Relaxed crystal structures

LiRhPb6 (R-3), relaxed in r2SCAN:
{"group": "R-3", "cell": {"a": 9.363, "c": 8.828}, "sites": [["Li", "3a", 0, 0, 0], ["Rh", "3b", 0, 0, 0.5], ["Pb", "18f", 0.2701, 0.2029, 0.3306]]}

KRhBi6 (R-3), relaxed in r2SCAN:
{"group": "R-3", "cell": {"a": 10.206, "c": 8.558}, "sites": [["K", "3a", 0, 0, 0], ["Rh", "3b", 0, 0, 0.5], ["Bi", "18f", 0.2391, 0.232, 0.3429]]}
